Relaxed structures from a DFT study of an O vacancy near the interface of SiO2 on Si(001) (model 2)

They can include metastable forms and reference structures, such as a clean host or a free molecule. Learned potentials proposed many of the starting structures, and made any amorphous part.

A reaction's end (H7O83Si167, charge +1), relaxed in HSE06:
257
Lattice="12.1738 0 0 0 12.1738 0 0.0833 -0.0539 29.9199" pbc="T T T"
H 12.086 8.161 0.076
Si 9.037 6.942 0.255
Si 7.024 10.737 0.557
Si 4.107 5.244 0.693
O 7.821 7.914 0.717
Si 0.932 0.396 0.838
O 8.595 5.562 0.968
Si 10.056 2.999 1.118
O 3.895 6.794 1.09
Si 11.139 7.742 1.12
H 3.522 1.217 1.177
Si 4.909 1.746 1.245
Si 0.013 4.088 1.245
O 2.045 11.42 1.17
Si 10.912 11.629 1.284
O 2.987 9.091 1.907
Si 7.302 8.845 1.974
Si 6.152 0.044 2.226
Si 1.131 2.326 2.307
Si 8.735 4.576 2.263
Si 4.742 3.748 2.385
Si 3.544 7.646 2.433
Si 9.925 1.137 2.501
Si 12.045 6.059 2.483
Si 10.991 9.643 2.488
Si 2.515 10.554 2.47
Si 5.586 8 3.529
Si 7.932 0.651 3.645
Si 6.739 4.258 3.55
Si 9.029 9.184 3.637
Si 4.36 11.485 3.621
Si 2.958 2.993 3.682
Si 1.794 6.666 3.708
Si 10.274 5.448 3.841
Si 0.638 10.21 3.838
Si 11.652 1.803 3.884
Si 6.134 6.116 4.899
Si 3.683 1.153 4.972
Si 7.313 2.466 4.996
Si 2.395 4.826 5.047
Si 9.639 7.343 5.05
Si 4.941 9.71 5.027
Si 8.495 10.988 5.026
Si 0.053 12.096 5.13
Si 10.979 3.644 5.164
Si 1.226 8.417 5.172
Si 5.491 1.816 6.344
Si 4.296 5.466 6.299
Si 1.902 0.552 6.409
Si 9.118 3.02 6.423
Si 7.86 6.69 6.402
Si 11.504 7.875 6.429
Si 3.108 9.082 6.4
Si 6.71 10.35 6.406
Si 10.342 11.528 6.4
Si 0.625 4.26 6.482
Si 6.102 0.002 7.731
Si 4.889 3.646 7.702
Si 3.687 7.257 7.731
Si 9.748 1.181 7.752
Si 1.261 2.386 7.758
Si 8.507 4.86 7.753
Si 12.149 6.077 7.807
Si 7.287 8.517 7.756
Si 10.947 9.717 7.771
Si 2.491 10.909 7.761
Si 7.931 0.568 9.094
Si 11.597 1.763 9.098
Si 3.078 3.026 9.097
Si 6.695 4.232 9.106
Si 10.325 5.446 9.137
Si 1.841 6.704 9.101
Si 5.474 7.901 9.111
Si 9.117 9.104 9.105
Si 0.634 10.319 9.094
Si 4.299 11.559 9.103
Si 7.298 2.372 10.442
Si 10.955 3.582 10.436
Si 2.454 4.865 10.429
Si 6.108 6.082 10.447
Si 3.678 1.192 10.468
Si 9.739 7.304 10.465
Si 1.243 8.525 10.482
Si 4.882 9.741 10.46
Si 8.537 10.929 10.464
Si 0.037 12.119 10.484
Si 0.61 4.243 11.749
Si 1.874 0.546 11.847
Si 5.494 1.778 11.839
Si 9.131 2.937 11.78
Si 4.282 5.478 11.786
Si 7.92 6.714 11.812
Si 11.56 7.929 11.818
Si 3.066 9.17 11.835
Si 6.707 10.348 11.807
Si 10.383 11.473 11.832
Si 8.517 4.806 13.04
Si 1.275 2.44 13.088
Si 4.903 3.648 13.131
Si 12.15 6.065 13.086
Si 3.708 7.327 13.116
Si 9.725 1.1 13.162
Si 7.355 8.576 13.175
Si 6.026 12.102 13.221
Si 10.999 9.702 13.291
Si 2.462 10.925 13.311
Si 1.82 6.729 14.344
Si 11.632 1.729 14.387
Si 10.285 5.432 14.397
Si 7.893 0.442 14.537
Si 3.088 3.041 14.467
Si 6.745 4.281 14.459
Si 5.533 7.957 14.488
Si 9.142 9.12 14.643
Si 0.643 10.301 14.713
Si 4.281 11.486 14.732
Si 7.347 2.41 15.73
Si 11.092 3.631 15.666
Si 2.575 4.989 15.66
Si 6.374 6.197 15.778
Si 9.417 7.089 15.828
Si 3.671 1.286 15.915
Si 1.18 8.322 15.944
Si 0.061 0.092 15.952
Si 4.875 9.561 16.104
Si 8.475 10.899 16.105
O 7.892 6.623 16.395
Si 9.473 2.307 16.627
Si 0.668 4.499 16.952
Si 4.256 6.036 16.994
Si 10.176 0.088 17.132
Si 11.489 7.286 17.087
Si 5.557 1.987 17.16
Si 1.821 0.915 17.327
Si 3.225 8.21 17.266
O 12.102 5.84 17.561
Si 6.745 9.953 17.558
O 5.381 3.356 18.01
O 5.99 0.834 18.187
H 2.195 11.964 18.218
Si 1.509 3.006 18.508
O 11.313 8.112 18.463
Si 4.33 4.41 18.661
H 9.084 3.913 18.918
O 2.997 8.49 18.869
O 2.964 3.588 18.967
Si 6.025 11.634 19.02
O 9.91 10.187 19.2
O 8.842 7.864 19.405
Si 7.295 8.416 19.38
Si 10.505 11.677 19.375
Si 10.252 8.653 19.532
O 6.275 7.155 19.57
O 4.548 11.383 19.635
O 0.57 2.98 19.818
O 12.066 11.715 19.831
O 4.935 4.937 20.06
O 7.071 11.842 20.239
O 7.949 2.153 20.313
Si 8.935 3.435 20.312
O 9.647 0.202 20.54
Si 2.931 8.309 20.481
H 7.113 9.277 20.571
Si 5.378 6.362 20.683
O 2.326 0.013 20.794
Si 8.139 0.66 20.923
O 10.371 2.962 20.867
O 1.436 7.901 20.922
O 10.988 8.638 20.949
O 4.043 7.234 20.978
Si 3.655 11.262 20.976
Si 11.937 2.789 21.197
O 8.316 4.603 21.229
O 3.248 9.722 21.174
Si 0.75 12.113 21.167
O 0.168 1.328 21.742
Si 12.201 7.896 21.719
O 11.722 6.362 21.811
O 6.249 6.001 22.003
O 4.537 11.698 22.241
O 0.128 3.855 22.329
O 0.61 10.989 22.284
H 7.988 0.627 22.377
Si 7.289 4.836 22.466
O 6.56 3.425 22.802
Si 11.973 5.288 22.978
O 0.113 8.636 23.161
Si 12.21 10.207 23.56
Si 4.597 -0.015 23.784
O 4.964 1.549 23.757
O 8.123 5.262 23.785
O 1.086 5.797 23.78
O 10.7 10.737 23.806
O 10.724 5.299 23.978
Si 6.08 2.633 24.137
O 3.149 11.896 24.444
O 5.718 11.37 24.617
Si 9.389 4.795 24.693
O 9.515 3.18 24.764
O 8.203 10.611 24.793
O 7.303 1.86 24.874
O 0.967 10.487 24.855
O 5.545 6.344 24.978
O 6.313 8.855 24.971
Si 9.715 11.087 25.043
O 5.421 3.726 25.108
O 3.183 5.207 25.058
O 9.634 0.531 25.226
Si 1.604 5.402 25.241
Si 6.72 10.366 25.363
Si 8.813 1.908 25.47
Si 4.693 5.087 25.532
Si 2.373 10.969 25.507
O 0.918 3.981 25.655
Si 6.024 7.58 25.9
O 3.286 9.702 25.918
O 9.252 5.447 26.166
O 1.246 6.62 26.243
O 10.31 10.189 26.244
O 2.872 2.454 26.552
O 7.362 7.206 26.721
Si 1.345 2.909 26.8
O 0.416 1.562 26.868
O 2.112 11.761 26.884
O 4.846 7.906 26.955
O 6.65 10.529 26.99
O 8.77 2.207 27.05
O 4.711 5.149 27.145
H 3.582 2.614 27.179
Si 8.264 6.012 27.318
Si 3.718 8.99 27.315
O 12.009 8.509 27.534
Si 1.076 7.433 27.631
Si 11.115 9.876 27.598
Si 0.881 0.229 27.698
O 7.288 4.796 27.779
O 11.989 11.208 27.888
O 2.417 8.287 27.961
O 5.412 2.901 28.102
O 1.159 3.695 28.181
Si 5.755 4.491 28.171
O 5.494 0.279 28.291
O 4.41 10.043 28.343
Si 5.823 10.855 28.373
O 9.276 0.149 28.542
Si 8.864 1.712 28.568
O 9.107 6.599 28.57
O 0.906 6.281 28.773
O 9.988 9.784 28.78
Si 5.848 1.66 29.06
O 1.27 0.726 29.191
O 7.439 1.809 29.315
Si 1.301 4.791 29.333
O 9.855 2.645 29.434
O 5.479 5.103 29.629
Si 9.386 11.085 29.614
O 2.861 4.734 29.812

A reaction's end (H7O83Si167, charge +1), relaxed in HSE06:
257
Lattice="12.1738 0 0 0 12.1738 0 0.0833 -0.0539 29.9199" pbc="T T T"
H 12.114 8.132 0.052
Si 9.049 6.924 0.205
Si 7.031 10.732 0.549
Si 4.098 5.256 0.671
O 7.845 7.913 0.679
Si 0.93 0.394 0.843
O 8.599 5.556 0.941
Si 10.043 2.997 1.103
O 3.91 6.804 1.091
Si 11.149 7.733 1.091
H 3.529 1.222 1.179
Si 4.918 1.748 1.249
Si 12.176 4.089 1.219
O 2.047 11.423 1.179
Si 10.909 11.628 1.286
O 2.994 9.096 1.914
Si 7.32 8.829 1.953
Si 6.156 0.039 2.231
Si 1.127 2.336 2.301
Si 8.733 4.585 2.251
Si 4.743 3.761 2.371
Si 3.551 7.649 2.438
Si 9.921 1.14 2.499
Si 12.046 6.057 2.472
Si 10.997 9.633 2.477
Si 2.518 10.557 2.481
Si 5.595 8.003 3.533
Si 6.737 4.271 3.552
Si 9.035 9.179 3.634
Si 4.36 11.492 3.635
Si 7.932 0.653 3.655
Si 2.958 3.006 3.68
Si 1.793 6.671 3.711
Si 10.273 5.454 3.837
Si 0.636 10.211 3.844
Si 11.649 1.812 3.885
Si 6.134 6.124 4.916
Si 3.681 1.166 4.983
Si 7.308 2.475 5.004
Si 4.945 9.714 5.041
Si 8.496 10.986 5.034
Si 2.394 4.835 5.059
Si 9.642 7.346 5.061
Si 0.049 12.102 5.137
Si 10.975 3.652 5.171
Si 1.225 8.421 5.184
Si 4.291 5.479 6.322
Si 1.897 0.562 6.425
Si 5.487 1.831 6.363
Si 9.114 3.032 6.438
Si 7.861 6.701 6.424
Si 11.504 7.883 6.449
Si 3.106 9.09 6.421
Si 6.709 10.359 6.426
Si 10.339 11.536 6.417
Si 0.621 4.269 6.497
Si 4.884 3.66 7.731
Si 6.096 0.015 7.754
Si 9.743 1.193 7.772
Si 1.256 2.397 7.781
Si 8.508 4.87 7.78
Si 12.149 6.087 7.834
Si 3.684 7.27 7.765
Si 7.283 8.53 7.788
Si 10.942 9.726 7.797
Si 2.485 10.92 7.787
Si 7.925 0.588 9.121
Si 11.589 1.778 9.127
Si 3.07 3.039 9.13
Si 6.692 4.252 9.138
Si 1.838 6.713 9.142
Si 9.112 9.12 9.142
Si 0.624 10.332 9.13
Si 4.291 11.578 9.136
Si 10.327 5.459 9.171
Si 5.468 7.919 9.153
Si 3.666 1.209 10.513
Si 7.293 2.392 10.476
Si 10.956 3.597 10.478
Si 2.45 4.872 10.477
Si 6.106 6.1 10.493
Si 9.73 7.315 10.505
Si 1.228 8.536 10.524
Si 4.874 9.767 10.507
Si 8.532 10.953 10.502
Si 12.199 12.137 10.523
Si 9.124 2.963 11.819
Si 0.611 4.247 11.811
Si 4.284 5.481 11.836
Si 1.853 0.574 11.897
Si 5.49 1.796 11.88
Si 7.917 6.732 11.871
Si 11.544 7.938 11.87
Si 3.047 9.196 11.88
Si 6.703 10.383 11.855
Si 10.369 11.51 11.883
Si 8.508 4.819 13.105
Si 12.123 6.067 13.144
Si 3.698 7.343 13.145
Si 9.72 1.147 13.22
Si 1.249 2.445 13.18
Si 4.917 3.654 13.199
Si 7.361 8.616 13.225
Si 10.985 9.729 13.333
Si 6.041 12.141 13.284
Si 2.429 10.954 13.366
Si 1.807 6.748 14.371
Si 11.579 1.818 14.489
Si 3.102 3.028 14.529
Si 10.267 5.427 14.484
Si 5.53 7.969 14.509
Si 7.887 0.538 14.612
Si 6.758 4.264 14.554
Si 9.141 9.181 14.714
Si 0.596 10.353 14.781
Si 4.274 11.501 14.763
Si 2.547 4.99 15.674
Si 10.951 3.618 15.84
Si 6.373 6.216 15.805
Si 7.425 2.445 15.901
Si 9.407 7.126 15.87
Si 12.141 0.16 16.033
Si 3.673 1.263 16.007
Si 1.168 8.349 15.973
Si 4.859 9.568 16.118
Si 8.494 11.013 16.165
O 7.877 6.67 16.448
Si 0.624 4.503 16.947
Si 4.236 6.043 16.984
Si 11.497 7.291 17.117
Si 5.582 1.991 17.23
Si 10.093 0.31 17.28
Si 9.336 2.652 17.326
Si 3.216 8.211 17.287
Si 1.778 0.915 17.366
Si 6.748 9.988 17.536
O 12.124 5.86 17.605
O 5.393 3.369 18.078
H 2.125 11.967 18.27
O 6.107 0.964 18.451
Si 1.489 3.022 18.493
O 11.343 8.087 18.516
Si 4.294 4.425 18.647
O 3.019 8.469 18.901
O 2.954 3.572 18.954
Si 5.99 11.6 19.046
O 9.905 10.152 19.164
Si 7.3 8.409 19.344
H 7.124 1.688 19.412
O 8.847 7.85 19.429
Si 10.495 11.633 19.401
O 6.267 7.145 19.457
Si 10.263 8.636 19.552
O 4.494 11.409 19.613
O 0.579 3.037 19.835
Si 8.964 3.188 19.792
O 12.052 11.665 19.866
O 7.87 1.853 20.086
O 4.858 4.964 20.058
O 7.003 11.663 20.34
Si 2.965 8.3 20.511
O 10.29 2.716 20.57
Si 5.418 6.365 20.617
H 7.077 9.207 20.57
O 9.628 0.001 20.689
O 8.244 4.332 20.704
O 2.308 0.04 20.812
Si 8.124 0.409 21.005
O 4.139 7.286 21.021
O 1.478 7.86 20.967
O 11.016 8.671 20.968
Si 3.625 11.274 20.976
Si 11.832 2.744 21.105
O 3.227 9.736 21.183
Si 0.734 12.11 21.181
O 0.112 1.326 21.714
Si 12.224 7.906 21.733
O 6.428 5.913 21.812
O 11.691 6.389 21.825
Si 7.429 4.667 22.118
O 4.535 11.702 22.224
O 11.944 3.833 22.26
O 0.634 11.009 22.32
H 7.93 0.673 22.421
O 6.671 3.301 22.582
Si 11.938 5.279 22.957
O 0.154 8.639 23.178
O 8.38 5.08 23.36
O 1.163 5.634 23.648
Si 12.229 10.208 23.581
O 5.015 1.558 23.691
Si 4.607 0.004 23.765
O 10.708 10.715 23.804
Si 6.165 2.633 23.988
O 10.826 5.382 24.107
O 3.159 11.937 24.437
Si 9.425 4.776 24.578
O 5.725 11.392 24.602
O 7.381 1.884 24.762
O 9.609 3.175 24.751
O 8.202 10.647 24.778
O 5.535 3.789 24.896
O 5.614 6.369 24.913
O 0.979 10.511 24.874
O 3.245 5.208 24.961
O 6.327 8.88 24.969
Si 9.725 11.087 25.037
O 9.677 0.533 25.201
Si 1.658 5.356 25.152
Si 8.864 1.916 25.434
Si 4.761 5.091 25.417
Si 6.724 10.391 25.362
Si 2.398 10.993 25.502
O 0.993 3.946 25.623
Si 6.022 7.595 25.88
O 3.317 9.722 25.877
O 9.056 5.464 25.991
O 1.264 6.6 26.121
O 10.293 10.184 26.24
O 2.933 2.437 26.521
O 0.463 1.537 26.842
Si 1.403 2.88 26.777
O 7.317 7.235 26.77
O 4.8 7.869 26.893
O 2.159 11.756 26.899
O 8.763 2.192 27.016
O 4.756 5.087 27.029
O 6.649 10.552 26.985
H 3.634 2.561 27.166
Si 8.224 6.003 27.274
Si 3.705 8.976 27.271
Si 1.065 7.398 27.525
O 11.992 8.472 27.455
Si 11.126 9.855 27.574
Si 0.905 0.209 27.693
O 7.286 4.772 27.767
O 12.023 11.175 27.849
O 2.388 8.273 27.879
O 5.402 2.876 28.084
Si 5.745 4.467 28.126
O 1.203 3.652 28.163
O 5.443 0.257 28.302
O 4.415 9.996 28.321
Si 5.81 10.84 28.373
O 9.302 0.14 28.515
Si 8.862 1.697 28.539
O 9.121 6.55 28.514
O 0.885 6.242 28.66
O 10.016 9.775 28.773
Si 5.834 1.639 29.054
O 1.263 0.71 29.19
O 7.431 1.765 29.272
Si 1.289 4.781 29.292
O 9.831 2.642 29.417
O 5.433 5.115 29.56
Si 9.401 11.079 29.598
O 2.835 4.77 29.807
